Relaxed structures from a DFT study of COS adsorbed on bare Mo(110)

They can include metastable forms and reference structures, such as a clean host or a free molecule. Learned potentials proposed many of the starting structures, and made any amorphous part.

A slab (CMo64OS), relaxed in r2SCAN+rVV10 with the first 32 atoms held:
67
Lattice="10.8912 0 0 -3.6304 10.2683 0 0 0 24" pbc="T T F"
Mo 0.908 1.284 5
Mo 3.63 1.284 5
Mo 6.353 1.284 5
Mo 9.076 1.284 5
Mo 0 3.851 5
Mo 2.723 3.851 5
Mo 5.446 3.851 5
Mo 8.168 3.851 5
Mo -0.908 6.418 5
Mo 1.815 6.418 5
Mo 4.538 6.418 5
Mo 7.261 6.418 5
Mo -1.815 8.985 5
Mo 0.908 8.985 5
Mo 3.63 8.985 5
Mo 6.353 8.985 5
Mo 0 0 7.223
Mo 2.723 0 7.223
Mo 5.446 0 7.223
Mo 8.168 0 7.223
Mo -0.908 2.567 7.223
Mo 1.815 2.567 7.223
Mo 4.538 2.567 7.223
Mo 7.261 2.567 7.223
Mo -1.815 5.134 7.223
Mo 0.908 5.134 7.223
Mo 3.63 5.134 7.223
Mo 6.353 5.134 7.223
Mo -2.723 7.701 7.223
Mo 0 7.701 7.223
Mo 2.723 7.701 7.223
Mo 5.446 7.701 7.223
Mo 3.623 1.271 9.438
Mo 9.078 1.279 9.44
Mo -0.003 3.853 9.44
Mo 8.176 3.868 9.44
Mo 1.815 6.421 9.442
Mo 7.283 6.441 9.417
Mo 0.907 1.287 9.456
Mo 6.339 1.287 9.472
Mo 5.445 3.847 9.486
Mo 2.733 3.85 9.47
Mo -0.905 6.426 9.451
Mo 4.548 6.412 9.468
Mo -1.813 8.989 9.458
Mo 0.911 8.985 9.46
Mo 3.628 8.983 9.456
Mo 6.355 8.982 9.451
Mo 5.444 0.033 11.609
Mo 1.779 2.55 11.558
Mo 7.397 2.501 11.627
Mo 9.97 2.559 11.591
Mo 0.893 5.13 11.577
Mo 9.061 5.134 11.575
Mo 0.003 7.709 11.58
Mo 2.729 7.69 11.594
Mo 5.443 7.674 11.591
Mo 8.153 7.674 11.578
Mo 4.555 10.228 11.587
Mo 7.26 10.249 11.582
Mo -0.921 10.257 11.574
Mo 4.518 2.574 11.685
Mo 6.343 5.1 11.667
Mo 3.514 5.198 11.675
C 5.335 3.98 13.141
O 4.011 4.012 13.375
S 6.053 2.335 13.644

A slab (CMo64OS), relaxed in r2SCAN+rVV10 with the first 32 atoms held:
67
Lattice="10.8912 0 0 -3.6304 10.2683 0 0 0 24" pbc="T T F"
Mo 0.908 1.284 5
Mo 3.63 1.284 5
Mo 6.353 1.284 5
Mo 9.076 1.284 5
Mo 0 3.851 5
Mo 2.723 3.851 5
Mo 5.446 3.851 5
Mo 8.168 3.851 5
Mo -0.908 6.418 5
Mo 1.815 6.418 5
Mo 4.538 6.418 5
Mo 7.261 6.418 5
Mo -1.815 8.985 5
Mo 0.908 8.985 5
Mo 3.63 8.985 5
Mo 6.353 8.985 5
Mo 0 0 7.223
Mo 2.723 0 7.223
Mo 5.446 0 7.223
Mo 8.168 0 7.223
Mo -0.908 2.567 7.223
Mo 1.815 2.567 7.223
Mo 4.538 2.567 7.223
Mo 7.261 2.567 7.223
Mo -1.815 5.134 7.223
Mo 0.908 5.134 7.223
Mo 3.63 5.134 7.223
Mo 6.353 5.134 7.223
Mo -2.723 7.701 7.223
Mo 0 7.701 7.223
Mo 2.723 7.701 7.223
Mo 5.446 7.701 7.223
Mo 3.608 1.267 9.421
Mo -0.91 6.42 9.445
Mo 7.27 6.447 9.423
Mo -1.812 8.986 9.448
Mo 6.377 9.011 9.41
Mo 0.903 1.288 9.457
Mo 6.339 1.286 9.463
Mo 9.062 1.294 9.462
Mo 2.728 3.834 9.455
Mo 0 3.854 9.462
Mo 5.446 3.85 9.466
Mo 8.159 3.856 9.464
Mo 1.83 6.412 9.483
Mo 4.544 6.405 9.469
Mo 0.912 8.977 9.453
Mo 3.646 8.98 9.464
Mo 2.724 0.008 11.569
Mo 8.14 0.023 11.578
Mo 1.815 2.553 11.587
Mo 4.473 2.554 11.613
Mo 9.966 2.569 11.581
Mo 0.905 5.122 11.562
Mo 9.056 5.13 11.588
Mo 6.439 5.167 11.637
Mo -2.706 7.692 11.586
Mo -0.068 7.702 11.599
Mo 5.458 7.678 11.631
Mo 1.811 10.229 11.583
Mo 7.245 10.257 11.567
Mo 7.261 2.545 11.669
Mo 3.63 5.123 11.694
Mo 2.615 7.732 11.657
C 4.279 6.938 13.004
S 5.731 3.631 13.349
O 3.268 6.437 13.56

A slab (CMo64OS), relaxed in r2SCAN+rVV10 with the first 32 atoms held:
67
Lattice="10.8912 0 0 -3.6304 10.2683 0 0 0 24" pbc="T T F"
Mo 0.908 1.284 5
Mo 3.63 1.284 5
Mo 6.353 1.284 5
Mo 9.076 1.284 5
Mo 0 3.851 5
Mo 2.723 3.851 5
Mo 5.446 3.851 5
Mo 8.168 3.851 5
Mo -0.908 6.418 5
Mo 1.815 6.418 5
Mo 4.538 6.418 5
Mo 7.261 6.418 5
Mo -1.815 8.985 5
Mo 0.908 8.985 5
Mo 3.63 8.985 5
Mo 6.353 8.985 5
Mo 0 0 7.223
Mo 2.723 0 7.223
Mo 5.446 0 7.223
Mo 8.168 0 7.223
Mo -0.908 2.567 7.223
Mo 1.815 2.567 7.223
Mo 4.538 2.567 7.223
Mo 7.261 2.567 7.223
Mo -1.815 5.134 7.223
Mo 0.908 5.134 7.223
Mo 3.63 5.134 7.223
Mo 6.353 5.134 7.223
Mo -2.723 7.701 7.223
Mo 0 7.701 7.223
Mo 2.723 7.701 7.223
Mo 5.446 7.701 7.223
Mo 3.61 1.274 9.426
Mo 9.074 1.283 9.449
Mo 2.712 3.806 9.412
Mo 7.257 6.441 9.435
Mo 6.365 8.99 9.441
Mo 0.899 1.275 9.455
Mo 6.335 1.295 9.457
Mo 5.447 3.849 9.483
Mo -0.005 3.854 9.455
Mo 8.159 3.87 9.468
Mo -0.907 6.423 9.457
Mo 1.823 6.407 9.463
Mo 4.55 6.422 9.452
Mo -1.814 8.981 9.457
Mo 0.914 8.985 9.458
Mo 3.631 8.981 9.47
Mo 0.007 0.007 11.58
Mo 2.723 0.013 11.575
Mo 5.426 0.047 11.585
Mo 8.152 0.025 11.559
Mo 7.341 2.534 11.643
Mo -0.898 2.576 11.578
Mo 1.832 2.575 11.571
Mo 0.892 5.136 11.585
Mo 3.562 5.16 11.618
Mo 9.065 5.155 11.585
Mo 0.036 7.716 11.592
Mo 5.489 7.675 11.636
Mo 8.137 7.697 11.584
Mo 4.502 2.566 11.657
Mo 6.381 5.154 11.685
Mo 2.674 7.807 11.669
C 4.061 6.508 12.962
S 5.968 3.444 13.373
O 4.135 7.659 13.492

A slab (CMo64OS), relaxed in rev-vdW-DF2 with the first 32 atoms held:
67
Lattice="10.9054 0 0 -3.6351 10.2817 0 0 0 24.0312" pbc="T T F"
Mo 0.909 1.286 5.007
Mo 3.635 1.286 5.007
Mo 6.361 1.286 5.007
Mo 9.088 1.286 5.007
Mo 0 3.856 5.007
Mo 2.727 3.856 5.007
Mo 5.453 3.856 5.007
Mo 8.179 3.856 5.007
Mo -0.909 6.426 5.007
Mo 1.817 6.426 5.007
Mo 4.544 6.426 5.007
Mo 7.27 6.426 5.007
Mo -1.817 8.997 5.007
Mo 0.909 8.997 5.007
Mo 3.635 8.997 5.007
Mo 6.361 8.997 5.007
Mo 0 0 7.232
Mo 2.727 0 7.232
Mo 5.453 0 7.232
Mo 8.179 0 7.232
Mo -0.909 2.57 7.232
Mo 1.817 2.57 7.232
Mo 4.544 2.57 7.232
Mo 7.27 2.57 7.232
Mo -1.817 5.141 7.232
Mo 0.909 5.141 7.232
Mo 3.635 5.141 7.232
Mo 6.361 5.141 7.232
Mo -2.727 7.711 7.232
Mo 0 7.711 7.232
Mo 2.727 7.711 7.232
Mo 5.453 7.711 7.232
Mo 9.09 1.281 9.45
Mo 7.292 6.449 9.424
Mo 0.908 1.287 9.466
Mo 3.629 1.276 9.451
Mo 6.346 1.291 9.483
Mo -0.003 3.857 9.451
Mo 2.74 3.853 9.484
Mo 5.451 3.851 9.498
Mo 8.185 3.871 9.453
Mo -0.907 6.433 9.461
Mo 1.817 6.429 9.452
Mo 4.553 6.419 9.479
Mo -1.815 9.002 9.468
Mo 0.912 8.997 9.471
Mo 3.633 8.994 9.463
Mo 6.363 8.992 9.462
Mo 5.449 0.022 11.61
Mo 1.784 2.547 11.569
Mo 7.403 2.497 11.64
Mo 9.986 2.563 11.606
Mo 0.892 5.138 11.591
Mo 9.071 5.142 11.589
Mo 0.002 7.715 11.593
Mo 2.732 7.701 11.609
Mo 5.451 7.686 11.604
Mo 8.166 7.688 11.59
Mo 4.559 10.243 11.599
Mo -0.92 10.274 11.589
Mo 7.267 10.263 11.595
Mo 4.534 2.585 11.716
Mo 6.354 5.114 11.674
Mo 3.511 5.206 11.685
C 5.355 4.013 13.168
O 4.021 4.046 13.402
S 6.072 2.379 13.683

A slab (CMo64OS), relaxed in vdW-DF2 with the first 32 atoms held:
67
Lattice="11.1831 0 0 -3.7277 10.5435 0 0 0 24.6432" pbc="T T F"
Mo 0.932 1.318 5.134
Mo 3.727 1.318 5.134
Mo 6.523 1.318 5.134
Mo 9.319 1.318 5.134
Mo 0 3.954 5.134
Mo 2.796 3.954 5.134
Mo 5.592 3.954 5.134
Mo 8.387 3.954 5.134
Mo -0.932 6.59 5.134
Mo 1.864 6.59 5.134
Mo 4.66 6.59 5.134
Mo 7.456 6.59 5.134
Mo -1.864 9.226 5.134
Mo 0.932 9.226 5.134
Mo 3.727 9.226 5.134
Mo 6.523 9.226 5.134
Mo 0 0 7.417
Mo 2.796 0 7.417
Mo 5.592 0 7.417
Mo 8.387 0 7.417
Mo -0.932 2.636 7.417
Mo 1.864 2.636 7.417
Mo 4.66 2.636 7.417
Mo 7.456 2.636 7.417
Mo -1.864 5.272 7.417
Mo 0.932 5.272 7.417
Mo 3.727 5.272 7.417
Mo 6.523 5.272 7.417
Mo -2.796 7.907 7.417
Mo 0 7.907 7.417
Mo 2.796 7.907 7.417
Mo 5.592 7.907 7.417
Mo 0.933 1.321 9.712
Mo 3.721 1.312 9.694
Mo 6.508 1.328 9.732
Mo 9.32 1.317 9.691
Mo 2.813 3.949 9.733
Mo -0.004 3.955 9.696
Mo 8.388 3.966 9.708
Mo -0.932 6.596 9.703
Mo 1.862 6.594 9.687
Mo 4.67 6.58 9.728
Mo 7.482 6.619 9.658
Mo -1.858 9.235 9.711
Mo 0.936 9.227 9.716
Mo 3.729 9.223 9.703
Mo 6.526 9.221 9.704
Mo 5.588 3.947 9.755
Mo 5.571 0.006 11.881
Mo 1.844 2.598 11.862
Mo 10.234 2.632 11.904
Mo 0.919 5.267 11.889
Mo 9.282 5.276 11.885
Mo -0.004 7.901 11.886
Mo 2.804 7.891 11.909
Mo 5.598 7.874 11.897
Mo 8.378 7.89 11.888
Mo -0.944 10.538 11.89
Mo 4.669 10.511 11.892
Mo 7.451 10.523 11.889
Mo 7.604 2.534 11.97
Mo 4.67 2.647 12.041
Mo 6.534 5.27 11.978
Mo 3.564 5.362 11.988
C 5.514 4.18 13.508
O 4.181 4.246 13.749
S 6.248 2.587 14.101

A slab (CMo64OS), relaxed in rev-vdW-DF2 with the first 32 atoms held:
67
Lattice="10.9054 0 0 -3.6351 10.2817 0 0 0 24.0312" pbc="T T F"
Mo 0.909 1.286 5.007
Mo 3.635 1.286 5.007
Mo 6.361 1.286 5.007
Mo 9.088 1.286 5.007
Mo 0 3.856 5.007
Mo 2.727 3.856 5.007
Mo 5.453 3.856 5.007
Mo 8.179 3.856 5.007
Mo -0.909 6.426 5.007
Mo 1.817 6.426 5.007
Mo 4.544 6.426 5.007
Mo 7.27 6.426 5.007
Mo -1.817 8.997 5.007
Mo 0.909 8.997 5.007
Mo 3.635 8.997 5.007
Mo 6.361 8.997 5.007
Mo 0 0 7.232
Mo 2.727 0 7.232
Mo 5.453 0 7.232
Mo 8.179 0 7.232
Mo -0.909 2.57 7.232
Mo 1.817 2.57 7.232
Mo 4.544 2.57 7.232
Mo 7.27 2.57 7.232
Mo -1.817 5.141 7.232
Mo 0.909 5.141 7.232
Mo 3.635 5.141 7.232
Mo 6.361 5.141 7.232
Mo -2.727 7.711 7.232
Mo 0 7.711 7.232
Mo 2.727 7.711 7.232
Mo 5.453 7.711 7.232
Mo 3.624 1.272 9.447
Mo -0.018 3.827 9.419
Mo 7.285 6.445 9.421
Mo 3.654 9.027 9.418
Mo 0.913 1.278 9.47
Mo 6.346 1.303 9.481
Mo 9.083 1.287 9.462
Mo 2.729 3.853 9.492
Mo 5.434 3.863 9.462
Mo 8.165 3.864 9.478
Mo -0.895 6.415 9.484
Mo 1.821 6.422 9.46
Mo 4.545 6.43 9.492
Mo -1.799 8.986 9.48
Mo 0.92 8.991 9.484
Mo 6.366 8.997 9.47
Mo 5.457 0.014 11.594
Mo 8.178 0.008 11.589
Mo 1.808 2.556 11.594
Mo 7.32 2.557 11.615
Mo 9.995 2.559 11.587
Mo 0.856 5.059 11.611
Mo 9.077 5.132 11.595
Mo 5.463 7.727 11.594
Mo 8.187 7.672 11.59
Mo 2.776 7.789 11.606
Mo -0.897 10.245 11.597
Mo -3.631 10.277 11.598
Mo 4.505 2.564 11.672
Mo 6.307 5.111 11.681
Mo 3.589 5.194 11.682
Mo 0.013 7.701 11.679
C 5.523 3.948 13.105
S 1.797 6.439 13.326
O 4.971 3.128 13.857

A slab (CMo64OS), relaxed in vdW-DF2 with the first 32 atoms held:
67
Lattice="11.1831 0 0 -3.7277 10.5435 0 0 0 24.6432" pbc="T T F"
Mo 0.932 1.318 5.134
Mo 3.727 1.318 5.134
Mo 6.523 1.318 5.134
Mo 9.319 1.318 5.134
Mo 0 3.954 5.134
Mo 2.796 3.954 5.134
Mo 5.592 3.954 5.134
Mo 8.387 3.954 5.134
Mo -0.932 6.59 5.134
Mo 1.864 6.59 5.134
Mo 4.66 6.59 5.134
Mo 7.456 6.59 5.134
Mo -1.864 9.226 5.134
Mo 0.932 9.226 5.134
Mo 3.727 9.226 5.134
Mo 6.523 9.226 5.134
Mo 0 0 7.417
Mo 2.796 0 7.417
Mo 5.592 0 7.417
Mo 8.387 0 7.417
Mo -0.932 2.636 7.417
Mo 1.864 2.636 7.417
Mo 4.66 2.636 7.417
Mo 7.456 2.636 7.417
Mo -1.864 5.272 7.417
Mo 0.932 5.272 7.417
Mo 3.727 5.272 7.417
Mo 6.523 5.272 7.417
Mo -2.796 7.907 7.417
Mo 0 7.907 7.417
Mo 2.796 7.907 7.417
Mo 5.592 7.907 7.417
Mo 0.936 1.314 9.718
Mo 3.729 1.318 9.709
Mo 6.526 1.317 9.707
Mo 9.318 1.322 9.708
Mo -0.024 3.942 9.675
Mo 5.581 3.942 9.679
Mo 2.774 3.962 9.727
Mo 8.366 3.963 9.717
Mo -0.92 6.578 9.721
Mo 1.873 6.584 9.724
Mo 4.663 6.589 9.736
Mo 7.467 6.597 9.688
Mo -1.856 9.219 9.715
Mo 0.94 9.221 9.726
Mo 6.519 9.233 9.719
Mo 3.735 9.253 9.67
Mo 2.804 0 11.905
Mo 8.382 0.014 11.896
Mo 11.173 0.006 11.897
Mo -0.929 2.645 11.884
Mo 1.85 2.623 11.886
Mo 4.653 2.64 11.881
Mo 7.446 2.64 11.902
Mo 0.87 5.243 11.949
Mo 3.757 5.215 11.947
Mo -1.842 5.261 11.906
Mo -2.766 7.903 11.885
Mo -0.058 7.948 11.931
Mo 2.813 7.98 11.941
Mo 5.578 7.955 11.88
Mo 1.879 10.528 11.899
Mo 6.533 5.293 12.008
S 2.272 6.315 13.69
C 6.129 5.808 13.973
O 5.942 6.066 15.094
